Relaxed structures: Au7Ga2

The cell and atoms relaxed within their starting symmetry. The learned potential PET-MAD chose the sites of any additives.

The crystal (Au7Ga2), relaxed in r2SCAN:
{"group": "P-62m", "cell": {"a": 7.705, "c": 9.016}, "sites": [["Au", "1a", 0, 0, 0], ["Au", "2d", "1/3", "2/3", 0.5], ["Au", "3f", 0, 0.3695, 0], ["Au", "3g", 0, 0.7273, 0.5], ["Au", "6i", 0, 0.3567, 0.3298], ["Au", "6i", 0, 0.6828, 0.168], ["Ga", "2e", 0, 0, 0.305], ["Ga", "4h", "1/3", "2/3", 0.1894]]}
